Relaxed structures from a DFT study of these cases:
- Mo(CO)6 adsorbed on a full inhibitor layer of butanoic acid (bound by nPrCOOH + OH* → C4H7O2* + H2O; 4.5 per nm²) on amorphous Al2O3 with 7.2 OH per nm²
- the reaction [C4H7O2]* + Mo(CO)6 → [C4H7O2]Mo(CO)5* + CO at a full inhibitor layer of butanoic acid (bound by nPrCOOH + OH* → C4H7O2* + H2O; 4.5 per nm²) on amorphous Al2O3 with 7.2 OH per nm²
- the reaction Mo(CO)6 → Mo(CO)5* + CO at a full inhibitor layer of butanoic acid (bound by nPrCOOH + OH* → C4H7O2* + H2O; 4.5 per nm²) on amorphous Al2O3 with 7.2 OH per nm²
- Mo(CO)6 adsorbed on a full inhibitor layer of butanoic acid (bound by nPrCOOH + OH* → C4H7O2* + H2O; 4.5 per nm²), less one molecule per cell, on amorphous Al2O3 with 7.2 OH per nm²
- the reaction [C4H7O2]* + Mo(CO)6 → [C4H7O2]Mo(CO)5* + CO at a full inhibitor layer of butanoic acid (bound by nPrCOOH + OH* → C4H7O2* + H2O; 4.5 per nm²), less one molecule per cell, on amorphous Al2O3 with 7.2 OH per nm²
- the reaction Mo(CO)6 → Mo(CO)5* + CO at a full inhibitor layer of butanoic acid (bound by nPrCOOH + OH* → C4H7O2* + H2O; 4.5 per nm²), less one molecule per cell, on amorphous Al2O3 with 7.2 OH per nm²

They can include metastable forms and reference structures, such as a clean host or a free molecule. Learned potentials proposed many of the starting structures, and made any amorphous part.

A slab (Al36C22H38MoO71), relaxed in r2SCAN+rVV10 with the first 52 atoms held:
168
Lattice="10.3634 0 0 -0.0736 10.699 0 0 0 32.5" pbc="T T F"
H 0.559 4.656 6
H 9.607 0.713 6.199
H 5.632 10.403 6.731
O 0.467 5.129 6.829
O 9.748 10.666 6.761
H 9.216 6.821 7.071
O 5.081 10.394 7.52
H 5.85 3.325 7.611
H 1.074 0.032 7.696
O 8.667 6.339 7.703
O 9.895 2.857 7.856
O 7.309 9.059 7.923
O 7.394 1.112 8.008
O 5.21 2.731 8.013
O 2.407 3.369 8.13
Al 9.449 4.684 8.081
Al 1.776 5.05 8.104
O 2.843 6.349 8.106
Al 8.641 10.293 8.097
O 1.708 0.529 8.281
Al 1.059 2.227 8.485
Al 5.694 1.061 8.626
O 7.882 4.029 8.639
O 9.609 8.793 8.656
Al 8.473 2.212 8.85
Al 5.698 9.097 8.78
Al 8.071 7.672 8.858
O 3.776 9.044 9.201
Al 3.864 3.176 9.336
O 0.419 4.942 9.326
O 9.387 0.712 9.424
Al 3.141 7.388 9.432
O 4.031 1.361 9.509
O 6.329 7.542 9.528
Al 2.936 10.63 9.5
O 5.972 10.427 9.972
Al 6.879 4.149 10.114
O 0.801 2.328 10.245
O 5.134 4.168 10.174
Al 10.305 8.272 10.16
O 1.593 7.613 10.329
O 9.011 7.104 10.36
O 7.605 2.534 10.503
O 2.728 4.054 10.619
Al 0.226 0.58 10.739
O 4.096 6.629 10.674
Al 0.954 4.024 10.781
O 1.936 10.629 10.955
O 7.274 5.504 11.122
Al 5.875 6.843 11.183
O 9.971 9.604 11.252
Al 4.009 4.947 11.604
Al 5.927 10.144 11.649
Al 8.874 5.951 11.71
O 10.075 4.609 11.958
Al 8.093 1.794 12.097
Al 1.983 7.296 12.081
O 6.379 8.409 12.117
O 9.81 1.289 12.261
O 7.059 0.464 12.512
O 2.472 5.661 12.544
O 4.404 10.524 12.505
O 5.237 5.964 12.606
O 0.288 7.518 12.732
Al 2.528 10.385 12.711
O 4.512 3.578 12.789
Al 10.052 9.217 12.912
O 2.764 8.517 13.071
O 2.296 1.438 13.23
O 7.642 3.061 13.238
O 8.655 6.043 13.535
O 0.872 10.225 13.61
Al 3.51 2.511 13.74
Al 7.062 8.429 13.747
Al 6.021 3.292 13.784
Al 9.741 4.448 13.811
Al 0.444 1.222 13.897
O 8.785 8.733 14.04
Al 5.14 0.116 14.139
O 0.109 2.923 14.322
Al 2.308 5.392 14.269
Al 5.165 6.116 14.298
O 5.048 1.853 14.481
Al 10.059 7.106 14.489
O 0.624 5.576 14.552
O 2.586 3.695 14.715
O 6.432 9.812 14.656
H 1.649 3.332 14.817
O 3.532 6.545 14.848
O 6.525 7.129 14.783
O 6.052 4.693 14.874
O 3.603 10.052 14.9
O 9.067 0.911 14.951
Al 2.874 8.331 14.95
Al 7.643 5.673 15.205
O 8.747 4.322 15.35
O 1.076 8.084 15.319
Al 7.868 10.425 15.513
Al 9.071 2.602 15.604
O 1.346 1.212 15.849
H 3.514 10.372 15.897
O 9.011 6.818 16.049
H 0.784 8.648 16.076
H 8.711 7.72 16.319
O 7.455 2.594 16.576
O 6.809 0.493 16.745
O 3.412 8.231 16.763
O 8.501 9.299 16.75
C 0.932 1.714 16.921
O 10.175 2.345 17.027
C 6.701 1.712 17.065
H 4.223 3.315 17.064
O 1.99 4.696 17.167
C 6.652 6.025 17.167
H 5.771 4.054 17.315
O 3.697 10.371 17.313
C 0.976 5.117 17.49
O 0.216 9.621 17.455
C 3.777 9.155 17.582
C 9.381 9.747 17.644
C 5.02 3.436 17.804
H 2.765 1.887 17.947
O 5.914 6.466 17.893
H 4.946 1.272 18.133
C 5.668 2.085 18.077
C 1.743 1.584 18.185
Mo 9.732 6.067 18.334
H 1.82 0.511 18.37
H 8.851 0.792 18.624
C 8.618 4.391 18.665
H 5.452 8.696 18.74
H 4.036 5.081 18.816
C 0.77 7.452 18.815
C 4.369 8.751 18.902
C 8.799 10.417 18.86
H 6.206 2.118 19.033
H 7.759 10.106 18.971
C 4.493 4.119 19.053
O 8.15 3.489 19.205
H 4.044 7.742 19.153
H 1.332 3.39 19.273
C 8.319 7.122 19.336
C 1.219 2.315 19.413
O 1.598 8.022 19.368
H 0.146 2.146 19.517
H 3.733 3.514 19.546
H 5.297 4.292 19.773
H 4.59 10.676 19.836
O 7.563 7.655 20.017
C 4.084 9.729 20.036
H 0.263 10.507 19.972
C 10.311 5.476 20.084
H 3.016 9.95 20.061
C 9.591 10.215 20.145
H 9.617 9.155 20.402
H 3.014 1.969 20.605
C 1.928 1.91 20.702
H 1.695 0.882 20.987
H 9.031 1.374 21.074
O 0.282 5.129 21.133
C 9.057 0.304 21.295
H 5.595 8.946 21.385
C 4.528 9.174 21.382
H 1.628 2.559 21.525
H 7.957 10.679 21.488
H 3.992 8.251 21.617
H 9.628 0.165 22.214
H 4.332 9.886 22.186

A slab (Al36C21H38MoO70), relaxed in r2SCAN+rVV10 with the first 52 atoms held:
166
Lattice="10.3634 0 0 -0.0736 10.699 0 0 0 32.5" pbc="T T F"
H 0.559 4.656 6
H 9.607 0.713 6.199
H 5.632 10.403 6.731
O 0.467 5.129 6.829
O 9.748 10.666 6.761
H 9.216 6.821 7.071
O 5.081 10.394 7.52
H 5.85 3.325 7.611
H 1.074 0.032 7.696
O 8.667 6.339 7.703
O 9.895 2.857 7.856
O 7.309 9.059 7.923
O 7.394 1.112 8.008
O 5.21 2.731 8.013
O 2.407 3.369 8.13
Al 9.449 4.684 8.081
Al 1.776 5.05 8.104
O 2.843 6.349 8.106
Al 8.641 10.293 8.097
O 1.708 0.529 8.281
Al 1.059 2.227 8.485
Al 5.694 1.061 8.626
O 7.882 4.029 8.639
O 9.609 8.793 8.656
Al 8.473 2.212 8.85
Al 5.698 9.097 8.78
Al 8.071 7.672 8.858
O 3.776 9.044 9.201
Al 3.864 3.176 9.336
O 0.419 4.942 9.326
O 9.387 0.712 9.424
Al 3.141 7.388 9.432
O 4.031 1.361 9.509
O 6.329 7.542 9.528
Al 2.936 10.63 9.5
O 5.972 10.427 9.972
Al 6.879 4.149 10.114
O 0.801 2.328 10.245
O 5.134 4.168 10.174
Al 10.305 8.272 10.16
O 1.593 7.613 10.329
O 9.011 7.104 10.36
O 7.605 2.534 10.503
O 2.728 4.054 10.619
Al 0.226 0.58 10.739
O 4.096 6.629 10.674
Al 0.954 4.024 10.781
O 1.936 10.629 10.955
O 7.274 5.504 11.122
Al 5.875 6.843 11.183
O 9.971 9.604 11.252
Al 4.009 4.947 11.604
Al 5.916 10.138 11.648
Al 8.88 5.947 11.692
O 10.078 4.604 11.95
Al 8.075 1.79 12.104
Al 1.981 7.29 12.079
O 6.371 8.415 12.138
O 9.795 1.285 12.264
O 7.028 0.466 12.528
O 2.467 5.655 12.543
O 4.393 10.524 12.498
O 5.238 5.97 12.617
O 0.29 7.503 12.717
Al 2.522 10.386 12.71
O 4.499 3.591 12.801
Al 10.051 9.201 12.907
O 2.752 8.519 13.068
O 2.289 1.441 13.222
O 7.611 3.066 13.226
O 8.651 6.029 13.499
O 0.863 10.221 13.603
Al 3.494 2.517 13.744
Al 6.004 3.305 13.795
Al 9.767 4.446 13.793
Al 7.06 8.457 13.777
Al 0.442 1.215 13.896
O 8.798 8.665 14.015
Al 5.136 0.13 14.126
O 0.106 2.916 14.311
Al 2.297 5.397 14.271
Al 5.153 6.135 14.317
O 5.034 1.864 14.484
Al 10.029 7.12 14.486
O 0.612 5.591 14.552
O 2.574 3.699 14.724
O 6.421 9.837 14.695
H 1.64 3.334 14.827
O 3.513 6.554 14.841
O 6.527 7.132 14.798
O 6.063 4.713 14.892
Al 2.843 8.342 14.942
O 3.595 10.062 14.89
O 9.002 0.925 14.968
Al 7.655 5.668 15.055
O 8.748 4.327 15.305
O 1.037 8.094 15.318
Al 9.064 2.616 15.592
Al 7.77 10.52 15.619
O 1.312 1.181 15.8
H 3.541 10.367 15.892
O 8.909 6.774 16.038
H 0.74 8.682 16.054
H 8.58 7.659 16.313
O 7.456 2.673 16.571
O 3.372 8.231 16.73
O 6.723 0.612 16.822
O 8.416 9.326 16.765
C 0.925 1.698 16.877
O 10.181 2.343 17.001
C 6.664 1.852 17.093
H 4.61 3.893 17.053
O 2.043 4.728 17.201
O 3.781 10.343 17.311
O 0.144 9.669 17.429
C 1.015 5.127 17.512
C 3.81 9.12 17.551
H 6.146 4.378 17.728
C 9.314 9.757 17.654
H 2.757 1.996 17.852
C 5.25 3.787 17.933
H 4.807 1.632 18.048
C 1.775 1.588 18.112
C 5.652 2.322 18.085
H 1.952 0.523 18.264
Mo 9.72 6.022 18.294
H 5.477 8.443 18.604
H 8.801 0.762 18.707
C 8.69 4.299 18.652
C 0.703 7.469 18.76
C 4.422 8.637 18.832
C 8.742 10.379 18.902
H 4.292 5.389 19.02
H 7.7 10.072 19.004
H 6.127 2.166 19.063
H 3.983 7.675 19.097
O 8.277 3.385 19.215
C 4.546 4.338 19.163
C 8.175 6.998 19.185
H 1.233 3.325 19.26
O 1.53 8.061 19.294
C 1.226 2.24 19.372
H 3.618 3.804 19.371
H 0.177 1.97 19.499
H 4.876 10.539 19.72
O 7.346 7.492 19.805
H 5.184 4.26 20.047
C 4.299 9.644 19.97
H 3.257 9.964 20.033
H 0.216 10.379 20.009
C 10.301 5.507 20.065
C 9.533 10.121 20.177
H 9.517 9.053 20.409
H 3.081 2.027 20.496
C 2.009 1.856 20.622
H 1.881 0.8 20.864
O 0.284 5.198 21.122
H 9.058 1.284 21.15
C 9.033 0.209 21.347
H 5.789 8.783 21.297
C 4.741 9.083 21.312
H 1.676 2.44 21.481
H 7.919 10.628 21.532
H 4.15 8.204 21.58
H 4.613 9.823 22.104
H 9.596 0.021 22.262

A slab (Al36C22H38MoO71), relaxed in r2SCAN+rVV10 with the first 52 atoms held:
168
Lattice="10.3634 0 0 -0.0736 10.699 0 0 0 32.5" pbc="T T F"
H 0.559 4.656 6
H 9.607 0.713 6.199
H 5.632 10.403 6.731
O 0.467 5.129 6.829
O 9.748 10.666 6.761
H 9.216 6.821 7.071
O 5.081 10.394 7.52
H 5.85 3.325 7.611
H 1.074 0.032 7.696
O 8.667 6.339 7.703
O 9.895 2.857 7.856
O 7.309 9.059 7.923
O 7.394 1.112 8.008
O 5.21 2.731 8.013
O 2.407 3.369 8.13
Al 9.449 4.684 8.081
Al 1.776 5.05 8.104
O 2.843 6.349 8.106
Al 8.641 10.293 8.097
O 1.708 0.529 8.281
Al 1.059 2.227 8.485
Al 5.694 1.061 8.626
O 7.882 4.029 8.639
O 9.609 8.793 8.656
Al 8.473 2.212 8.85
Al 5.698 9.097 8.78
Al 8.071 7.672 8.858
O 3.776 9.044 9.201
Al 3.864 3.176 9.336
O 0.419 4.942 9.326
O 9.387 0.712 9.424
Al 3.141 7.388 9.432
O 4.031 1.361 9.509
O 6.329 7.542 9.528
Al 2.936 10.63 9.5
O 5.972 10.427 9.972
Al 6.879 4.149 10.114
O 0.801 2.328 10.245
O 5.134 4.168 10.174
Al 10.305 8.272 10.16
O 1.593 7.613 10.329
O 9.011 7.104 10.36
O 7.605 2.534 10.503
O 2.728 4.054 10.619
Al 0.226 0.58 10.739
O 4.096 6.629 10.674
Al 0.954 4.024 10.781
O 1.936 10.629 10.955
O 7.274 5.504 11.122
Al 5.875 6.843 11.183
O 9.971 9.604 11.252
Al 4.009 4.947 11.604
Al 8.881 5.939 11.698
Al 5.944 10.138 11.658
O 10.063 4.572 11.948
Al 8.076 1.808 12.091
Al 1.964 7.272 12.077
O 6.372 8.416 12.158
O 9.8 1.316 12.262
O 7.071 0.464 12.533
O 4.422 10.504 12.522
O 2.461 5.649 12.553
O 5.229 5.968 12.625
O 0.263 7.472 12.706
Al 2.541 10.375 12.702
O 4.519 3.588 12.764
Al 10.046 9.175 12.904
O 2.742 8.497 13.071
O 2.298 1.447 13.166
O 7.613 3.113 13.171
O 8.616 5.963 13.503
O 0.863 10.219 13.565
Al 3.49 2.542 13.693
Al 0.449 1.216 13.835
Al 6.01 3.314 13.772
Al 9.701 4.378 13.789
Al 7.037 8.466 13.819
O 8.776 8.678 13.997
Al 5.115 0.151 14.165
Al 2.248 5.394 14.284
Al 5.132 6.123 14.326
O 0.222 2.921 14.355
O 5.012 1.884 14.462
O 0.556 5.545 14.531
Al 9.979 7.079 14.49
H 1.589 3.334 14.716
O 2.57 3.697 14.696
O 6.422 9.882 14.742
O 6.489 7.125 14.807
O 3.462 10.146 14.839
O 6.043 4.69 14.92
O 3.484 6.546 14.871
Al 2.775 8.33 14.936
O 9.137 1.005 15.043
Al 7.651 5.633 15.084
O 8.702 4.204 15.334
O 0.994 8.067 15.286
H 2.95 0.023 15.396
Al 7.813 10.631 15.604
O 1.568 1.006 15.69
Al 9.372 2.635 15.811
O 8.858 6.75 15.946
H 0.73 8.459 16.159
H 8.556 7.565 16.376
O 6.756 0.935 16.628
O 3.378 8.447 16.665
C 1.353 1.548 16.808
O 8.478 9.504 16.797
O 0.367 2.327 17.017
O 8.137 2.562 17.223
C 2.641 4.767 17.212
C 7.062 1.937 17.362
O 3.709 4.606 17.549
O 0.206 9.367 17.545
H 3.311 1.365 17.582
C 9.425 9.773 17.687
C 3.203 7.833 17.781
C 2.285 1.234 17.947
H 5.236 2.777 17.897
H 2.17 0.155 18.11
O 2.141 7.251 18.067
H 7.504 4.787 18.218
H 5.228 7.414 18.225
H 5.185 9.821 18.219
C 6.088 2.328 18.423
H 9.213 0.958 18.541
H 5.834 5.125 18.719
C 4.375 7.891 18.722
H 5.707 1.395 18.846
C 9.003 10.616 18.864
C 6.79 4.711 19.041
H 7.931 10.477 19.022
H 2.206 3.07 19.056
O 8.666 7.476 19.128
C 4.752 9.329 19.096
C 2.029 2.008 19.23
O 9.868 3.939 19.184
C 0.234 4.814 19.331
C 9.755 7.239 19.412
H 3.843 9.881 19.351
H 0.971 1.93 19.476
C 6.622 3.268 19.498
H 4.145 7.318 19.62
H 7.575 2.882 19.867
H 7.163 5.33 19.857
H 0.49 10.466 19.936
Mo 1.194 6.481 19.985
H 6.62 8.802 20.07
H 3.936 1.627 20.209
C 9.785 10.42 20.156
H 5.923 3.24 20.338
C 5.707 9.364 20.28
C 2.866 1.538 20.409
C 2.832 5.397 20.544
H 5.989 10.389 20.536
H 9.6 9.424 20.559
H 2.658 0.496 20.659
H 9.651 1.777 20.841
O 3.693 4.723 20.895
C 1.823 8.126 21.025
C 9.481 0.76 21.203
H 5.241 8.926 21.165
H 2.651 2.137 21.294
H 8.424 0.68 21.47
C 0.364 5.962 21.678
O 2.107 8.98 21.737
H 10.064 0.625 22.115
O 10.244 5.658 22.681

A slab (Al36C21H38MoO70), relaxed in r2SCAN+rVV10 with the first 52 atoms held:
166
Lattice="10.3634 0 0 -0.0736 10.699 0 0 0 32.5" pbc="T T F"
H 0.559 4.656 6
H 9.607 0.713 6.199
H 5.632 10.403 6.731
O 0.467 5.129 6.829
O 9.748 10.666 6.761
H 9.216 6.821 7.071
O 5.081 10.394 7.52
H 5.85 3.325 7.611
H 1.074 0.032 7.696
O 8.667 6.339 7.703
O 9.895 2.857 7.856
O 7.309 9.059 7.923
O 7.394 1.112 8.008
O 5.21 2.731 8.013
O 2.407 3.369 8.13
Al 9.449 4.684 8.081
Al 1.776 5.05 8.104
O 2.843 6.349 8.106
Al 8.641 10.293 8.097
O 1.708 0.529 8.281
Al 1.059 2.227 8.485
Al 5.694 1.061 8.626
O 7.882 4.029 8.639
O 9.609 8.793 8.656
Al 8.473 2.212 8.85
Al 5.698 9.097 8.78
Al 8.071 7.672 8.858
O 3.776 9.044 9.201
Al 3.864 3.176 9.336
O 0.419 4.942 9.326
O 9.387 0.712 9.424
Al 3.141 7.388 9.432
O 4.031 1.361 9.509
O 6.329 7.542 9.528
Al 2.936 10.63 9.5
O 5.972 10.427 9.972
Al 6.879 4.149 10.114
O 0.801 2.328 10.245
O 5.134 4.168 10.174
Al 10.305 8.272 10.16
O 1.593 7.613 10.329
O 9.011 7.104 10.36
O 7.605 2.534 10.503
O 2.728 4.054 10.619
Al 0.226 0.58 10.739
O 4.096 6.629 10.674
Al 0.954 4.024 10.781
O 1.936 10.629 10.955
O 7.274 5.504 11.122
Al 5.875 6.843 11.183
O 9.971 9.604 11.252
Al 4.009 4.947 11.604
Al 8.881 5.939 11.697
Al 5.944 10.138 11.657
O 10.068 4.578 11.95
Al 8.074 1.808 12.092
Al 1.967 7.272 12.078
O 6.371 8.414 12.151
O 9.8 1.32 12.259
O 7.073 0.46 12.532
O 4.423 10.509 12.52
O 2.462 5.646 12.56
O 5.232 5.967 12.623
O 0.267 7.477 12.71
Al 2.545 10.384 12.704
O 4.496 3.599 12.786
Al 10.051 9.179 12.905
O 2.747 8.499 13.068
O 2.3 1.463 13.173
O 7.598 3.108 13.168
O 8.626 5.971 13.502
O 0.869 10.227 13.558
Al 3.479 2.555 13.733
Al 0.451 1.224 13.832
Al 6.001 3.317 13.77
Al 9.722 4.392 13.792
Al 7.038 8.46 13.808
O 8.774 8.692 13.996
Al 5.119 0.154 14.163
Al 2.263 5.397 14.292
Al 5.136 6.122 14.325
O 0.224 2.928 14.35
O 5.01 1.887 14.471
O 0.571 5.553 14.546
Al 9.986 7.085 14.492
O 6.419 9.87 14.729
H 1.603 3.349 14.774
O 2.578 3.711 14.772
O 6.495 7.122 14.801
O 3.46 10.152 14.832
O 6.046 4.689 14.919
O 3.494 6.548 14.874
Al 2.777 8.331 14.93
O 9.137 1.004 15.027
Al 7.654 5.636 15.083
O 8.709 4.212 15.323
O 0.994 8.082 15.278
H 2.95 0.022 15.395
Al 7.827 10.607 15.577
O 1.551 1.01 15.683
Al 9.36 2.634 15.792
O 8.863 6.754 15.943
H 0.735 8.461 16.159
H 8.564 7.57 16.373
O 6.749 0.9 16.593
O 3.366 8.45 16.655
C 1.339 1.561 16.797
O 8.505 9.488 16.771
O 0.351 2.34 17.004
O 8.085 2.57 17.171
C 7.001 1.954 17.268
H 3.288 1.222 17.541
H 5.096 2.733 17.576
O 0.219 9.345 17.553
C 3.197 7.787 17.747
C 9.441 9.768 17.668
H 7.327 4.902 17.796
C 2.266 1.248 17.935
H 5.568 5.144 17.942
O 2.184 7.101 17.97
H 2.034 0.207 18.195
C 5.941 2.422 18.208
H 5.043 9.881 18.197
H 5.216 7.48 18.263
H 9.173 0.973 18.455
C 6.482 4.894 18.491
H 5.59 1.531 18.738
C 4.33 7.925 18.729
C 9.006 10.64 18.816
H 2.448 3.168 18.88
H 7.941 10.47 18.991
C 2.134 2.153 19.15
O 9.741 4.007 19.076
C 4.643 9.381 19.085
C 6.346 3.534 19.163
C 0.162 4.83 19.242
H 6.66 5.676 19.229
O 8.642 7.529 19.175
H 3.716 9.895 19.348
H 1.078 2.228 19.406
C 9.741 7.26 19.388
H 4.106 7.353 19.629
H 7.287 3.267 19.652
H 5.588 3.595 19.946
Mo 1.172 6.465 19.91
H 0.507 10.613 19.877
H 6.54 8.925 20.037
C 9.807 10.52 20.105
H 3.985 1.614 20.173
C 5.617 9.468 20.251
C 2.91 1.661 20.362
H 9.674 9.527 20.537
H 5.876 10.504 20.481
C 2.799 5.407 20.557
H 2.585 0.662 20.662
H 9.584 1.886 20.715
C 1.81 8.13 20.904
O 3.656 4.796 21.016
C 9.461 0.877 21.118
H 2.759 2.324 21.213
H 5.179 9.035 21.154
H 8.41 0.759 21.394
C 0.329 5.989 21.608
O 2.1 9.014 21.577
H 10.053 0.803 22.031
O 10.193 5.704 22.609
